Relaxed structures from a DFT study of these cases:
- atomic P on the Ir(111) surface; 1.7 P atoms/nm²
- subsurface interstitial P under the Ir(111) surface; 1.7 P atoms/nm²
- inward diffusion of P at the Ir(111) surface; 1.7 P atoms/nm²
- outward diffusion of P at the Ir(111) surface; 1.7 P atoms/nm²
- the transition state for diffusion of P into the Ir(111) surface; 1.7 P atoms/nm²

They can include metastable forms, forms that only their symmetry keeps from distorting, and reference structures, such as a clean host or a free molecule. Many lattices were held, and may come from another functional. Learned potentials proposed many of the starting structures, and made any amorphous part.

A slab (54 Ir and 1 P atoms), relaxed in rev-vdW-DF2 with the first 18 atoms held:
55
Lattice="8.1915 0 0 -4.0958 7.0941 0 0 0 24.6" pbc="T T F"
Ir 1.365 0.788 5.5
Ir 4.096 0.788 5.5
Ir 6.826 0.788 5.5
Ir 0 3.153 5.5
Ir 2.731 3.153 5.5
Ir 5.461 3.153 5.5
Ir -1.365 5.518 5.5
Ir 1.365 5.518 5.5
Ir 4.096 5.518 5.5
Ir 0 0 7.73
Ir 2.731 0 7.73
Ir 5.461 0 7.73
Ir -1.365 2.365 7.73
Ir 1.365 2.365 7.73
Ir 4.096 2.365 7.73
Ir -2.73 4.729 7.73
Ir 0 4.729 7.73
Ir 2.73 4.729 7.73
Ir -0.001 1.576 9.942
Ir 2.732 1.576 9.942
Ir 5.461 1.575 9.936
Ir -1.366 3.942 9.937
Ir 1.365 3.943 9.942
Ir 4.097 3.942 9.937
Ir -2.73 6.304 9.937
Ir 0.001 6.306 9.936
Ir 2.73 6.306 9.936
Ir 1.365 0.789 12.167
Ir 4.096 0.788 12.172
Ir 6.826 0.788 12.173
Ir 0.001 3.153 12.167
Ir 2.73 3.153 12.167
Ir 5.461 3.152 12.17
Ir -1.365 5.518 12.17
Ir 1.365 5.518 12.173
Ir 4.096 5.518 12.171
Ir 2.742 0.003 14.391
Ir 5.461 0 14.384
Ir 8.18 0.002 14.391
Ir 1.365 2.365 14.382
Ir 4.099 2.353 14.391
Ir 6.823 2.353 14.391
Ir -2.73 4.729 14.375
Ir 0.008 4.738 14.391
Ir 2.723 4.738 14.391
Ir 0.021 1.588 16.558
Ir 2.709 1.589 16.558
Ir 5.461 1.657 16.645
Ir -1.365 3.941 16.56
Ir 1.365 3.916 16.558
Ir 4.097 3.941 16.56
Ir -2.73 6.305 16.56
Ir -0.069 6.266 16.644
Ir 2.8 6.266 16.645
P 5.46 0 18.258

A slab (54 Ir and 1 P atoms), relaxed in rev-vdW-DF2 with the first 18 atoms held:
55
Lattice="8.1915 0 0 -4.0958 7.0941 0 0 0 24.6" pbc="T T F"
Ir 1.365 0.788 5.5
Ir 4.096 0.788 5.5
Ir 6.826 0.788 5.5
Ir 0 3.153 5.5
Ir 2.731 3.153 5.5
Ir 5.461 3.153 5.5
Ir -1.365 5.518 5.5
Ir 1.365 5.518 5.5
Ir 4.096 5.518 5.5
Ir 0 0 7.73
Ir 2.731 0 7.73
Ir 5.461 0 7.73
Ir -1.365 2.365 7.73
Ir 1.365 2.365 7.73
Ir 4.096 2.365 7.73
Ir -2.73 4.729 7.73
Ir 0 4.729 7.73
Ir 2.73 4.729 7.73
Ir -0.002 1.577 9.943
Ir 2.732 1.577 9.942
Ir 5.461 1.577 9.935
Ir -1.365 3.941 9.935
Ir 1.365 3.945 9.937
Ir 4.096 3.941 9.935
Ir -2.73 6.304 9.942
Ir 0.004 6.304 9.937
Ir 2.727 6.304 9.937
Ir 1.365 0.788 12.135
Ir 4.099 0.789 12.174
Ir 6.823 0.789 12.173
Ir -0.003 3.155 12.173
Ir 2.733 3.155 12.173
Ir 5.461 3.153 12.165
Ir -1.365 5.514 12.173
Ir 1.365 5.518 12.184
Ir 4.095 5.514 12.173
Ir 0.008 0.005 14.362
Ir 2.722 0.005 14.361
Ir -1.359 2.361 14.39
Ir 1.365 2.355 14.362
Ir 4.09 2.362 14.39
Ir -2.731 4.736 14.389
Ir 0.01 4.735 14.405
Ir 2.72 4.735 14.405
Ir 1.365 7.082 14.405
Ir 0.007 1.573 16.549
Ir 2.724 1.573 16.549
Ir -2.731 6.314 16.549
Ir 5.461 1.614 16.566
Ir -1.397 3.924 16.567
Ir 4.127 3.923 16.567
Ir 1.365 3.901 16.657
Ir -0.034 6.326 16.656
Ir 2.765 6.327 16.657
P 1.366 5.518 18.318

A slab (54 Ir and 1 P atoms), relaxed in rev-vdW-DF2 with the first 18 atoms held:
55
Lattice="8.1915 0 0 -4.0958 7.0941 0 0 0 24.6" pbc="T T F"
Ir 1.365 0.788 5.5
Ir 4.096 0.788 5.5
Ir 6.826 0.788 5.5
Ir 0 3.153 5.5
Ir 2.731 3.153 5.5
Ir 5.461 3.153 5.5
Ir -1.365 5.518 5.5
Ir 1.365 5.518 5.5
Ir 4.096 5.518 5.5
Ir 0 0 7.73
Ir 2.731 0 7.73
Ir 5.461 0 7.73
Ir -1.365 2.365 7.73
Ir 1.365 2.365 7.73
Ir 4.096 2.365 7.73
Ir -2.73 4.729 7.73
Ir 0 4.729 7.73
Ir 2.73 4.729 7.73
Ir 0.003 1.572 9.936
Ir 2.728 1.578 9.939
Ir 5.459 1.573 9.937
Ir -1.36 3.938 9.939
Ir 1.37 3.94 9.936
Ir 4.092 3.942 9.936
Ir -2.733 6.309 9.936
Ir 0.002 6.309 9.937
Ir 2.727 6.308 9.936
Ir 1.364 0.784 12.177
Ir 4.097 0.787 12.173
Ir 6.823 0.792 12.173
Ir -0.012 3.16 12.165
Ir 2.733 3.156 12.177
Ir 5.46 3.157 12.152
Ir -1.37 5.517 12.152
Ir 1.36 5.518 12.173
Ir 4.092 5.519 12.173
Ir 0.006 0.006 14.404
Ir 2.707 0.012 14.413
Ir -1.358 2.376 14.377
Ir 1.338 2.38 14.363
Ir 4.072 2.379 14.413
Ir -2.73 4.728 14.359
Ir -0.007 4.717 14.377
Ir 2.728 4.721 14.404
Ir 1.372 7.09 14.371
P 3.331 1.229 16.365
Ir -0.029 1.519 16.591
Ir 5.582 1.619 16.613
Ir -1.394 3.957 16.563
Ir 1.399 3.994 16.591
Ir 4.104 3.995 16.618
Ir 0.023 6.179 16.613
Ir -2.774 6.27 16.618
Ir 2.722 6.31 16.587
Ir 2.04 1.974 17.893

A slab (54 Ir and 1 P atoms), relaxed in rev-vdW-DF2 with the first 18 atoms held:
55
Lattice="8.1915 0 0 -4.0958 7.0941 0 0 0 24.6" pbc="T T F"
Ir 1.365 0.788 5.5
Ir 4.096 0.788 5.5
Ir 6.826 0.788 5.5
Ir 0 3.153 5.5
Ir 2.731 3.153 5.5
Ir 5.461 3.153 5.5
Ir -1.365 5.518 5.5
Ir 1.365 5.518 5.5
Ir 4.096 5.518 5.5
Ir 0 0 7.73
Ir 2.731 0 7.73
Ir 5.461 0 7.73
Ir -1.365 2.365 7.73
Ir 1.365 2.365 7.73
Ir 4.096 2.365 7.73
Ir -2.73 4.729 7.73
Ir 0 4.729 7.73
Ir 2.73 4.729 7.73
Ir -0.003 1.573 9.945
Ir 2.73 1.577 9.929
Ir 5.465 1.573 9.945
Ir -1.365 3.933 9.942
Ir 1.361 3.946 9.935
Ir 4.1 3.947 9.935
Ir -2.713 6.31 9.921
Ir -0.018 6.31 9.921
Ir 2.731 6.315 9.929
Ir 1.313 5.486 12.134
Ir 4.148 5.486 12.134
Ir 1.379 0.768 12.167
Ir 4.082 0.768 12.167
Ir 6.826 0.802 12.194
Ir -0.003 3.131 12.194
Ir 2.731 3.11 12.166
Ir 5.464 3.131 12.194
Ir -1.365 5.503 12.191
P 2.73 5.339 13.901
Ir 1.347 2.328 14.351
Ir 4.115 2.328 14.351
Ir -1.365 7.046 14.439
Ir 0.033 0.021 14.483
Ir 5.429 0.022 14.482
Ir -1.364 2.389 14.461
Ir 0.068 4.708 14.468
Ir 5.392 4.708 14.468
Ir 2.732 4.059 15.675
Ir 2.731 1.522 16.645
Ir 0.082 1.704 16.649
Ir 5.38 1.704 16.649
Ir -1.364 3.922 16.652
Ir -2.757 6.348 16.668
Ir 0.028 6.349 16.668
Ir 2.73 6.5 16.778
Ir 1.034 4.069 17.438
Ir 4.43 4.069 17.439

A slab (54 Ir and 1 P atoms), relaxed in rev-vdW-DF2 with the first 18 atoms held:
55
Lattice="8.1915 0 0 -4.0958 7.0941 0 0 0 24.6" pbc="T T F"
Ir 1.365 0.788 5.5
Ir 4.096 0.788 5.5
Ir 6.826 0.788 5.5
Ir 0 3.153 5.5
Ir 2.731 3.153 5.5
Ir 5.461 3.153 5.5
Ir -1.365 5.518 5.5
Ir 1.365 5.518 5.5
Ir 4.096 5.518 5.5
Ir 0 0 7.73
Ir 2.731 0 7.73
Ir 5.461 0 7.73
Ir -1.365 2.365 7.73
Ir 1.365 2.365 7.73
Ir 4.096 2.365 7.73
Ir -2.73 4.729 7.73
Ir 0 4.729 7.73
Ir 2.73 4.729 7.73
Ir 0.008 1.561 9.926
Ir 2.723 1.561 9.926
Ir 5.461 1.577 9.946
Ir 1.365 3.941 9.911
Ir -1.375 3.955 9.926
Ir 4.105 3.956 9.926
Ir -0.018 6.307 9.926
Ir 2.748 6.307 9.926
Ir -2.73 6.306 9.955
Ir -0.142 3.071 12.066
Ir 2.872 3.071 12.065
Ir 1.365 5.683 12.064
Ir 1.365 0.778 12.238
Ir 4.085 0.783 12.234
Ir 6.836 0.783 12.235
Ir 5.461 3.165 12.234
Ir -1.375 5.523 12.238
Ir 4.104 5.523 12.238
P 1.366 3.943 13.413
Ir 2.749 0.012 14.49
Ir 8.172 0.012 14.49
Ir -1.358 2.37 14.481
Ir 4.087 2.37 14.481
Ir 5.461 4.707 14.49
Ir 1.365 7.085 14.481
Ir 1.365 2.175 14.724
Ir -0.166 4.826 14.724
Ir 2.896 4.825 14.725
Ir 5.46 1.578 16.726
Ir -2.732 6.307 16.699
Ir -0.063 1.57 16.785
Ir 2.792 1.569 16.785
Ir -1.403 3.892 16.786
Ir 1.365 3.942 16.772
Ir 4.135 3.891 16.786
Ir 0.024 6.364 16.785
Ir 2.705 6.365 16.785

A slab (54 Ir and 1 P atoms), relaxed in rev-vdW-DF2 with the first 18 atoms held:
55
Lattice="8.1915 0 0 -4.0958 7.0941 0 0 0 24.6" pbc="T T F"
Ir 1.365 0.788 5.5
Ir 4.096 0.788 5.5
Ir 6.826 0.788 5.5
Ir 0 3.153 5.5
Ir 2.731 3.153 5.5
Ir 5.461 3.153 5.5
Ir -1.365 5.518 5.5
Ir 1.365 5.518 5.5
Ir 4.096 5.518 5.5
Ir 0 0 7.73
Ir 2.731 0 7.73
Ir 5.461 0 7.73
Ir -1.365 2.365 7.73
Ir 1.365 2.365 7.73
Ir 4.096 2.365 7.73
Ir -2.73 4.729 7.73
Ir 0 4.729 7.73
Ir 2.73 4.729 7.73
Ir 0 1.576 9.939
Ir 2.729 1.587 9.936
Ir 5.454 1.574 9.931
Ir -1.362 3.937 9.938
Ir 1.366 3.94 9.935
Ir 4.09 3.941 9.937
Ir -2.735 6.303 9.932
Ir 0.01 6.3 9.932
Ir 2.726 6.309 9.93
Ir 1.365 0.771 12.155
Ir 4.083 0.778 12.156
Ir 6.823 0.787 12.175
Ir 0.019 3.16 12.179
Ir 2.736 3.173 12.198
Ir 5.451 3.171 12.151
Ir -1.386 5.519 12.153
Ir 1.386 5.509 12.18
Ir 4.061 5.513 12.168
Ir 5.4 4.75 14.334
Ir -1.34 2.383 14.407
Ir 1.407 2.373 14.415
Ir 4.107 2.36 14.356
Ir 0.042 4.738 14.367
Ir -1.367 7.09 14.365
Ir 1.364 7.08 14.352
Ir 4.071 7.076 14.357
P 1.851 4.185 15.828
Ir 5.471 1.541 16.54
Ir 4.073 3.937 16.496
Ir -1.494 3.977 16.531
Ir -2.8 6.299 16.531
Ir 2.727 6.272 16.498
Ir 2.904 1.447 16.585
Ir -0.079 1.558 16.639
Ir 0.034 6.285 16.593
Ir 0.683 3.94 17.708
Ir 1.543 1.768 18.54

A slab (54 Ir and 1 P atoms), relaxed in rev-vdW-DF2 with the first 18 atoms held:
55
Lattice="8.1915 0 0 -4.0958 7.0941 0 0 0 24.6" pbc="T T F"
Ir 1.365 0.788 5.5
Ir 4.096 0.788 5.5
Ir 6.826 0.788 5.5
Ir 0 3.153 5.5
Ir 2.731 3.153 5.5
Ir 5.461 3.153 5.5
Ir -1.365 5.518 5.5
Ir 1.365 5.518 5.5
Ir 4.096 5.518 5.5
Ir 0 0 7.73
Ir 2.731 0 7.73
Ir 5.461 0 7.73
Ir -1.365 2.365 7.73
Ir 1.365 2.365 7.73
Ir 4.096 2.365 7.73
Ir -2.73 4.729 7.73
Ir 0 4.729 7.73
Ir 2.73 4.729 7.73
Ir 0.004 1.571 9.933
Ir 2.734 1.593 9.937
Ir 5.459 1.575 9.934
Ir -1.361 3.937 9.933
Ir 1.363 3.939 9.926
Ir 4.091 3.947 9.931
Ir 0.013 6.301 9.936
Ir 2.731 6.307 9.93
Ir -2.729 6.307 9.952
Ir 5.442 3.169 12.137
Ir 1.378 0.787 12.158
Ir 4.092 0.784 12.167
Ir 6.815 0.778 12.178
Ir 0.009 3.16 12.175
Ir 2.733 3.181 12.196
Ir -1.363 5.52 12.158
Ir 1.383 5.503 12.185
Ir 4.063 5.515 12.171
Ir 5.405 4.763 14.339
Ir 2.746 0.003 14.369
Ir -1.358 2.395 14.378
Ir 1.358 2.386 14.377
Ir 4.042 2.41 14.354
Ir 0.02 4.695 14.369
Ir 1.371 7.007 14.374
Ir 4.098 7.081 14.357
Ir 5.47 1.561 16.509
Ir 4.122 3.892 16.509
Ir -1.464 3.988 16.536
Ir -2.75 6.328 16.55
Ir 2.738 6.36 16.518
Ir 2.916 1.465 16.576
Ir -0.074 1.564 16.567
Ir 0.049 6.19 16.578
P 2.377 4.555 17.801
Ir 0.449 3.58 18.075
Ir 1.473 1.315 18.518
